Relaxed structures: P63/mmc Hf3Al3C5(0001) on F-43m ZnTe(110)

11 cells of Hf3Al3C5(0001) on 4 of ZnTe(110), with [5-4-10] along [1-10]; the film is strained by +3.4% and −3.1% in the plane and +0.1% along its normal. The learned potential PET-MAD placed the film on the substrate, for up to three pairs of terminations. DFT then relaxed up to 6 Å on each side of the interface, with the rest of the substrate held and the rest of the film rigid, and the same atoms of each slab alone.

The interface (33 Al, 55 C, 33 Hf, 36 Te and 36 Zn atoms), relaxed in r2SCAN+rVV10:
193
Lattice="8.606 0 0 0 12.1707 0 0 0 46.08" pbc="T T F"
Te 2.148 4.4 7.12
Te 6.451 4.4 7.12
Te 2.148 10.485 7.12
Te 6.451 10.485 7.12
Zn 4.298 5.62 7.848
Zn 8.601 5.62 7.848
Zn 4.298 11.705 7.848
Zn 8.601 11.705 7.848
Zn 2.15 3.059 9.381
Zn 6.453 3.059 9.381
Zn 2.15 9.144 9.381
Zn 6.453 9.144 9.381
Te 4.3 1.528 9.485
Te 8.603 1.528 9.485
Te 4.3 7.613 9.485
Te 8.603 7.613 9.485
Te 2.152 4.547 11.589
Te 6.455 4.547 11.589
Zn 0.001 6.075 11.632
Zn 4.304 6.075 11.632
Te 2.152 10.633 11.589
Te 6.455 10.633 11.589
Zn 0.001 12.16 11.632
Zn 4.304 12.16 11.632
Te 0 1.521 13.755
Te 4.303 1.521 13.755
Zn 2.151 3.043 13.755
Zn 6.455 3.043 13.755
Te 0 7.607 13.755
Te 4.303 7.607 13.755
Zn 2.151 9.128 13.755
Zn 6.455 9.128 13.755
Zn 0 0 15.906
Zn 4.303 0 15.906
Te 2.151 4.564 15.906
Te 6.455 4.564 15.906
Zn 0 6.085 15.906
Zn 4.303 6.085 15.906
Te 2.151 10.649 15.906
Te 6.455 10.649 15.906
Te 0 1.521 18.058
Te 4.303 1.521 18.058
Zn 2.151 3.043 18.058
Zn 6.455 3.043 18.058
Te 0 7.607 18.058
Te 4.303 7.607 18.058
Zn 2.151 9.128 18.058
Zn 6.455 9.128 18.058
Zn 4.299 6.004 20.133
Zn 0.014 0.026 20.226
Zn 4.302 0.007 20.217
Te 6.464 4.541 20.216
Te 2.125 4.56 20.197
Zn 8.589 6.07 20.185
Te 2.156 10.656 20.224
Te 6.462 10.681 20.184
Zn 6.499 9.065 22.24
Te 4.361 7.533 22.253
Te 0.08 7.604 22.315
Te 8.579 1.521 22.388
Te 4.191 1.556 22.352
Zn 6.386 3.009 22.358
Zn 2.045 3.13 22.387
Zn 2.273 9.114 22.351
Te 6.398 10.651 24.339
Zn 0.029 0.037 24.578
Zn 5.379 0.949 24.61
Te 6.505 4.466 24.616
Zn 7.711 6.882 24.608
Te 2.253 4.432 24.7
Te 2.054 10.382 24.665
Zn 4.007 6.89 24.765
Al 0.058 0.524 26.95
Al 3.996 8.134 26.93
Al 5.544 1.567 26.952
Al 2.402 2.765 26.976
Al 7.861 3.82 26.983
Al 4.846 4.882 27.007
Al 1.659 5.965 27.031
Al 7.198 7.149 26.969
Al 0.902 9.345 26.982
Al 6.355 10.426 26.984
Al 3.18 11.492 26.988
C 3.66 1.216 27.684
C 0.572 2.382 27.731
C 2.143 7.821 27.739
C 4.505 10.033 27.718
C 6.856 0.089 27.838
C 6.072 3.397 27.841
C 3.002 4.546 27.847
C 8.449 5.607 27.803
C 5.358 6.704 27.821
C 7.673 8.989 27.772
C 1.391 11.165 27.867
Hf 7.405 1.921 29.238
Hf 5.869 8.545 29.231
Hf 8.208 10.792 29.249
Hf 1.939 0.795 29.255
Hf 4.292 3.03 29.251
Hf 1.165 4.135 29.282
Hf 6.653 5.247 29.266
Hf 3.538 6.333 29.279
Hf 0.392 7.454 29.279
Hf 2.735 9.66 29.253
Hf 5.092 11.868 29.256
C 0.107 0.457 30.52
C 5.567 1.549 30.513
C 2.443 2.663 30.521
C 7.933 3.768 30.538
C 4.806 4.869 30.539
C 1.675 5.985 30.531
C 7.156 7.095 30.52
C 4.022 8.198 30.507
C 0.892 9.295 30.527
C 6.355 10.409 30.522
C 3.233 11.51 30.517
Hf 6.889 0.077 31.888
Hf 3.76 1.179 31.878
Hf 0.626 2.29 31.881
Hf 6.108 3.395 31.881
Hf 2.987 4.498 31.892
Hf 8.459 5.607 31.892
Hf 5.332 6.711 31.892
Hf 2.198 7.823 31.886
Hf 7.669 8.935 31.877
Hf 4.548 10.033 31.878
Hf 1.415 11.138 31.89
C 1.94 0.808 33.224
C 7.416 1.914 33.224
C 4.287 3.021 33.224
C 1.157 4.127 33.224
C 6.634 5.234 33.224
C 3.504 6.34 33.224
C 0.375 7.446 33.224
C 5.851 8.553 33.224
C 2.722 9.659 33.224
C 8.198 10.766 33.224
C 5.069 11.872 33.224
Hf 0.095 0.446 34.516
Hf 5.571 1.553 34.516
Hf 2.442 2.659 34.516
Hf 7.918 3.766 34.516
Hf 4.789 4.872 34.516
Hf 1.659 5.978 34.516
Hf 7.136 7.085 34.516
Hf 4.006 8.191 34.516
Hf 0.877 9.298 34.516
Hf 6.354 10.404 34.516
Hf 3.224 11.511 34.516
C 6.898 0.065 35.906
C 3.768 1.171 35.906
C 0.639 2.278 35.906
C 6.115 3.384 35.906
C 2.986 4.49 35.906
C 8.462 5.597 35.906
C 5.333 6.703 35.906
C 2.204 7.81 35.906
C 7.68 8.916 35.906
C 4.551 10.023 35.906
C 1.421 11.129 35.906
Al 1.938 0.802 36.809
Al 7.415 1.909 36.809
Al 4.285 3.015 36.809
Al 1.156 4.122 36.809
Al 6.632 5.228 36.809
Al 3.503 6.335 36.809
Al 0.373 7.441 36.809
Al 5.85 8.547 36.809
Al 2.721 9.654 36.809
Al 8.197 10.76 36.809
Al 5.068 11.867 36.809
C 1.92 0.805 38.771
C 7.396 1.911 38.771
C 4.267 3.018 38.771
C 1.137 4.124 38.771
C 6.614 5.231 38.771
C 3.485 6.337 38.771
C 0.355 7.444 38.771
C 5.832 8.55 38.771
C 2.702 9.656 38.771
C 8.179 10.763 38.771
C 5.049 11.869 38.771
Al 6.925 0.053 38.988
Al 3.796 1.159 38.988
Al 0.666 2.266 38.988
Al 6.143 3.372 38.988
Al 3.014 4.479 38.988
Al 8.49 5.585 38.988
Al 5.361 6.692 38.988
Al 2.231 7.798 38.988
Al 7.708 8.905 38.988
Al 4.578 10.011 38.988
Al 1.449 11.117 38.988

The strained slab of P63/mmc Hf3Al3C5(0001) alone (33 Al, 55 C and 33 Hf atoms), relaxed in r2SCAN+rVV10:
121
Lattice="8.606 0 0 0 12.1707 0 0 0 25.6" pbc="T T F"
Al 0.086 0.469 6.825
Al 5.562 1.575 6.826
Al 2.432 2.682 6.825
Al 7.909 3.788 6.826
Al 4.779 4.895 6.826
Al 1.65 6.002 6.826
Al 7.127 7.108 6.826
Al 3.997 8.215 6.825
Al 0.868 9.321 6.826
Al 6.344 10.428 6.825
Al 3.215 11.534 6.825
C 6.844 0.107 7.442
C 3.714 1.213 7.441
C 0.584 2.32 7.442
C 6.061 3.426 7.439
C 2.932 4.533 7.441
C 8.408 5.639 7.44
C 5.278 6.746 7.44
C 2.149 7.852 7.441
C 7.626 8.959 7.44
C 4.496 10.065 7.441
C 1.367 11.171 7.442
Hf 1.949 0.809 9.065
Hf 7.426 1.915 9.065
Hf 4.296 3.022 9.065
Hf 1.167 4.128 9.065
Hf 6.644 5.235 9.065
Hf 3.514 6.341 9.065
Hf 0.385 7.448 9.065
Hf 5.861 8.554 9.065
Hf 2.732 9.661 9.065
Hf 8.208 10.767 9.065
Hf 5.079 11.873 9.065
C 0.094 0.453 10.267
C 5.57 1.56 10.267
C 2.441 2.666 10.267
C 7.917 3.772 10.267
C 4.788 4.879 10.267
C 1.658 5.985 10.267
C 7.135 7.092 10.266
C 4.006 8.198 10.267
C 0.876 9.304 10.267
C 6.353 10.411 10.267
C 3.223 11.517 10.267
Hf 6.874 0.08 11.646
Hf 3.745 1.187 11.645
Hf 0.616 2.293 11.645
Hf 6.092 3.399 11.645
Hf 2.963 4.506 11.645
Hf 8.439 5.612 11.645
Hf 5.31 6.719 11.645
Hf 2.18 7.825 11.645
Hf 7.657 8.932 11.645
Hf 4.527 10.038 11.645
Hf 1.398 11.145 11.645
C 1.92 0.814 12.975
C 7.396 1.92 12.975
C 4.267 3.026 12.975
C 1.137 4.133 12.975
C 6.614 5.239 12.975
C 3.484 6.346 12.975
C 0.355 7.452 12.975
C 5.831 8.559 12.975
C 2.702 9.665 12.975
C 8.178 10.771 12.975
C 5.049 11.878 12.975
Hf 0.075 0.452 14.267
Hf 5.551 1.559 14.267
Hf 2.422 2.665 14.267
Hf 7.898 3.772 14.267
Hf 4.769 4.878 14.267
Hf 1.639 5.984 14.267
Hf 7.116 7.091 14.267
Hf 3.986 8.197 14.267
Hf 0.857 9.304 14.267
Hf 6.333 10.41 14.267
Hf 3.204 11.517 14.267
C 6.878 0.071 15.657
C 3.748 1.177 15.657
C 0.619 2.284 15.657
C 6.095 3.39 15.657
C 2.966 4.496 15.657
C 8.442 5.603 15.657
C 5.313 6.709 15.657
C 2.183 7.816 15.657
C 7.66 8.922 15.657
C 4.531 10.029 15.657
C 1.401 11.135 15.657
Al 1.918 0.808 16.56
Al 7.395 1.915 16.56
Al 4.265 3.021 16.56
Al 1.136 4.128 16.56
Al 6.612 5.234 16.56
Al 3.483 6.34 16.56
Al 0.353 7.447 16.56
Al 5.83 8.553 16.56
Al 2.701 9.66 16.56
Al 8.177 10.766 16.56
Al 5.048 11.873 16.56
C 1.9 0.811 18.521
C 7.376 1.917 18.521
C 4.247 3.024 18.521
C 1.117 4.13 18.521
C 6.594 5.237 18.521
C 3.465 6.343 18.521
C 0.335 7.449 18.521
C 5.812 8.556 18.521
C 2.682 9.662 18.521
C 8.159 10.769 18.521
C 5.029 11.875 18.521
Al 6.905 0.059 18.738
Al 3.776 1.165 18.738
Al 0.646 2.272 18.738
Al 6.123 3.378 18.738
Al 2.994 4.485 18.738
Al 8.47 5.591 18.738
Al 5.341 6.698 18.738
Al 2.211 7.804 18.738
Al 7.688 8.91 18.738
Al 4.558 10.017 18.738
Al 1.429 11.123 18.738

The interface (33 Al, 55 C, 33 Hf, 36 Te and 36 Zn atoms), relaxed in r2SCAN+rVV10:
193
Lattice="8.606 0 0 0 12.1707 0 0 0 44.8" pbc="T T F"
Te 2.148 4.4 6.501
Te 6.451 4.4 6.501
Te 2.148 10.485 6.501
Te 6.451 10.485 6.501
Zn 4.298 5.62 7.229
Zn 8.601 5.62 7.229
Zn 4.298 11.705 7.229
Zn 8.601 11.705 7.229
Zn 2.15 3.059 8.762
Zn 6.453 3.059 8.762
Zn 2.15 9.144 8.762
Zn 6.453 9.144 8.762
Te 4.3 1.528 8.866
Te 8.603 1.528 8.866
Te 4.3 7.613 8.866
Te 8.603 7.613 8.866
Te 2.152 4.547 10.97
Te 6.455 4.547 10.97
Zn 0.001 6.075 11.013
Zn 4.304 6.075 11.013
Te 2.152 10.633 10.97
Te 6.455 10.633 10.97
Zn 0.001 12.16 11.013
Zn 4.304 12.16 11.013
Te 0 1.521 13.136
Te 4.303 1.521 13.136
Zn 2.151 3.043 13.136
Zn 6.455 3.043 13.136
Te 0 7.607 13.136
Te 4.303 7.607 13.136
Zn 2.151 9.128 13.136
Zn 6.455 9.128 13.136
Zn 0 0 15.287
Zn 4.303 0 15.287
Te 2.151 4.564 15.287
Te 6.455 4.564 15.287
Zn 0 6.085 15.287
Zn 4.303 6.085 15.287
Te 2.151 10.649 15.287
Te 6.455 10.649 15.287
Te 0 1.521 17.439
Te 4.303 1.521 17.439
Zn 2.151 3.043 17.439
Zn 6.455 3.043 17.439
Te 0 7.607 17.439
Te 4.303 7.607 17.439
Zn 2.151 9.128 17.439
Zn 6.455 9.128 17.439
Zn 0.018 6.035 19.541
Te 6.455 10.729 19.498
Te 2.123 10.795 19.466
Te 2.166 4.505 19.579
Te 6.469 4.521 19.591
Zn 4.306 6.038 19.606
Zn 4.314 0.053 19.654
Zn 8.575 0.136 19.726
Zn 6.362 9.065 21.474
Zn 2.167 9.266 21.516
Te 0.012 7.734 21.558
Zn 2.212 2.914 21.682
Te 4.192 7.639 21.739
Zn 6.484 2.994 21.767
Te 4.375 1.434 21.952
Te 0.035 1.46 22.044
Zn 8.501 5.768 23.197
Te 6.162 4.852 23.604
Te 2.104 4.578 23.701
Te 6.552 10.428 23.655
Te 2.404 10.526 23.782
Zn 3.913 6.613 24.212
Zn 4.692 0.055 24.281
Zn 0.084 11.716 24.275
Al 6.278 4.274 26.242
Al 2.311 8.76 26.179
C 3.606 7.213 26.326
Al 7.766 9.756 26.288
C 5.132 0.566 26.44
Al 7.054 0.994 26.395
Al 3.891 2.109 26.432
Al 0.787 3.189 26.363
Al 3.07 5.277 26.41
Al 8.595 6.481 26.52
Al 5.536 7.593 26.467
C 8.325 11.669 26.503
Al 1.651 12.027 26.509
C 7.518 2.826 26.646
C 0.466 8.355 26.62
Al 4.676 10.802 26.581
C 2.034 1.732 26.677
C 4.408 3.928 26.699
C 6.721 6.125 26.737
C 1.21 5.035 26.785
C 5.948 9.422 26.794
C 2.809 10.53 26.815
Al 5.168 0.598 28.582
Al 2.059 1.728 28.633
Al 7.542 2.829 28.599
Al 4.436 3.918 28.632
Al 3.615 7.227 28.553
Al 0.51 8.363 28.595
Al 8.324 11.648 28.566
Al 1.267 5.013 28.693
Al 6.753 6.098 28.663
Al 6.001 9.418 28.697
Al 2.83 10.516 28.715
C 7.011 0.951 29.427
C 3.902 2.058 29.489
C 0.752 3.175 29.547
C 6.237 4.28 29.55
C 3.114 5.411 29.495
C 8.577 6.512 29.542
C 5.427 7.59 29.514
C 2.337 8.673 29.501
C 7.82 9.831 29.509
C 4.678 10.937 29.505
C 1.525 12.036 29.505
Hf 3.336 0.251 30.923
Hf 0.206 1.352 30.904
Hf 5.684 2.462 30.916
Hf 2.555 3.565 30.929
Hf 8.029 4.666 30.937
Hf 4.901 5.776 30.923
Hf 1.774 6.888 30.917
Hf 7.258 7.979 30.921
Hf 4.122 9.083 30.933
Hf 0.978 10.207 30.936
Hf 6.469 11.312 30.919
C 5.184 0.608 32.203
C 2.054 1.714 32.203
C 7.531 2.821 32.203
C 4.401 3.927 32.203
C 1.272 5.033 32.203
C 6.748 6.14 32.203
C 3.619 7.246 32.203
C 0.489 8.353 32.203
C 5.966 9.459 32.203
C 2.837 10.566 32.203
C 8.313 11.672 32.203
Hf 7.016 0.974 33.562
Hf 3.887 2.08 33.562
Hf 0.758 3.187 33.562
Hf 6.234 4.293 33.562
Hf 3.105 5.4 33.562
Hf 8.581 6.506 33.562
Hf 5.452 7.613 33.562
Hf 2.322 8.719 33.562
Hf 7.799 9.825 33.562
Hf 4.669 10.932 33.562
Hf 1.54 12.038 33.562
C 3.369 0.239 34.93
C 0.239 1.345 34.93
C 5.716 2.451 34.93
C 2.586 3.558 34.93
C 8.063 4.664 34.93
C 4.933 5.771 34.93
C 1.804 6.877 34.93
C 7.28 7.984 34.93
C 4.151 9.09 34.93
C 1.021 10.196 34.93
C 6.498 11.303 34.93
Hf 5.222 0.6 36.124
Hf 2.093 1.706 36.124
Hf 7.569 2.812 36.124
Hf 4.44 3.919 36.124
Hf 1.31 5.025 36.124
Hf 6.787 6.132 36.124
Hf 3.658 7.238 36.124
Hf 0.528 8.344 36.124
Hf 6.005 9.451 36.124
Hf 2.875 10.557 36.124
Hf 8.352 11.664 36.124
C 6.994 0.998 37.806
C 3.864 2.104 37.806
C 0.735 3.21 37.806
C 6.211 4.317 37.806
C 3.082 5.423 37.806
C 8.559 6.53 37.806
C 5.429 7.636 37.806
C 2.3 8.742 37.806
C 7.776 9.849 37.806
C 4.647 10.955 37.806
C 1.517 12.062 37.806
Al 3.372 0.25 38.334
Al 0.242 1.357 38.334
Al 5.719 2.463 38.334
Al 2.589 3.569 38.334
Al 8.066 4.676 38.334
Al 4.936 5.782 38.334
Al 1.807 6.889 38.334
Al 7.284 7.995 38.334
Al 4.154 9.102 38.334
Al 1.025 10.208 38.334
Al 6.501 11.315 38.334

The strained slab of P63/mmc Hf3Al3C5(0001) alone (33 Al, 55 C and 33 Hf atoms), relaxed in r2SCAN+rVV10:
121
Lattice="8.606 0 0 0 12.1707 0 0 0 25.6" pbc="T T F"
Al 7.046 0.934 6.857
Al 3.917 2.041 6.857
Al 0.787 3.147 6.857
Al 6.263 4.254 6.857
Al 3.134 5.36 6.857
Al 0.005 6.467 6.857
Al 5.481 7.573 6.857
Al 2.352 8.679 6.857
Al 7.828 9.786 6.857
Al 4.699 10.892 6.857
Al 1.569 11.999 6.857
C 5.165 0.586 7.067
C 2.035 1.693 7.067
C 7.512 2.799 7.067
C 4.382 3.906 7.067
C 1.253 5.012 7.067
C 6.729 6.118 7.067
C 3.6 7.225 7.067
C 0.471 8.331 7.067
C 5.947 9.438 7.067
C 2.817 10.544 7.067
C 8.294 11.65 7.067
Al 5.193 0.579 9.034
Al 2.064 1.685 9.034
Al 7.54 2.791 9.034
Al 4.411 3.898 9.034
Al 1.281 5.004 9.034
Al 6.758 6.111 9.034
Al 3.628 7.217 9.034
Al 0.499 8.323 9.034
Al 5.976 9.43 9.034
Al 2.846 10.536 9.034
Al 8.323 11.643 9.034
C 7.018 0.953 9.926
C 3.889 2.059 9.926
C 0.759 3.166 9.926
C 6.236 4.272 9.926
C 3.106 5.378 9.926
C 8.583 6.485 9.926
C 5.453 7.591 9.926
C 2.324 8.698 9.926
C 7.8 9.804 9.926
C 4.671 10.911 9.926
C 1.542 12.017 9.926
Hf 3.34 0.23 11.328
Hf 0.211 1.337 11.328
Hf 5.688 2.443 11.328
Hf 2.558 3.55 11.328
Hf 8.034 4.656 11.328
Hf 4.905 5.763 11.328
Hf 1.776 6.869 11.328
Hf 7.252 7.975 11.328
Hf 4.123 9.082 11.328
Hf 0.993 10.188 11.328
Hf 6.47 11.295 11.328
C 5.187 0.594 12.615
C 2.058 1.7 12.615
C 7.534 2.807 12.615
C 4.405 3.913 12.615
C 1.275 5.02 12.615
C 6.752 6.126 12.615
C 3.622 7.232 12.615
C 0.493 8.339 12.615
C 5.969 9.445 12.615
C 2.84 10.552 12.615
C 8.316 11.658 12.615
Hf 7.02 0.96 13.974
Hf 3.89 2.067 13.974
Hf 0.761 3.173 13.974
Hf 6.238 4.279 13.974
Hf 3.108 5.386 13.974
Hf 8.585 6.492 13.974
Hf 5.455 7.599 13.974
Hf 2.326 8.705 13.974
Hf 7.802 9.812 13.974
Hf 4.673 10.918 13.974
Hf 1.543 12.024 13.974
C 3.372 0.225 15.341
C 0.242 1.331 15.341
C 5.719 2.438 15.341
C 2.59 3.544 15.341
C 8.066 4.651 15.341
C 4.937 5.757 15.341
C 1.807 6.863 15.341
C 7.284 7.97 15.341
C 4.154 9.076 15.341
C 1.025 10.183 15.341
C 6.501 11.289 15.341
Hf 5.226 0.586 16.536
Hf 2.096 1.692 16.536
Hf 7.573 2.799 16.536
Hf 4.443 3.905 16.536
Hf 1.314 5.011 16.536
Hf 6.791 6.118 16.536
Hf 3.661 7.224 16.536
Hf 0.532 8.331 16.536
Hf 6.008 9.437 16.536
Hf 2.879 10.544 16.536
Hf 8.355 11.65 16.536
C 6.997 0.984 18.218
C 3.868 2.09 18.218
C 0.738 3.197 18.218
C 6.215 4.303 18.218
C 3.086 5.41 18.218
C 8.562 6.516 18.218
C 5.433 7.622 18.218
C 2.303 8.729 18.218
C 7.78 9.835 18.218
C 4.65 10.942 18.218
C 1.521 12.048 18.218
Al 3.375 0.236 18.746
Al 0.246 1.343 18.746
Al 5.722 2.449 18.746
Al 2.593 3.556 18.746
Al 8.069 4.662 18.746
Al 4.94 5.769 18.746
Al 1.81 6.875 18.746
Al 7.287 7.981 18.746
Al 4.158 9.088 18.746
Al 1.028 10.194 18.746
Al 6.505 11.301 18.746
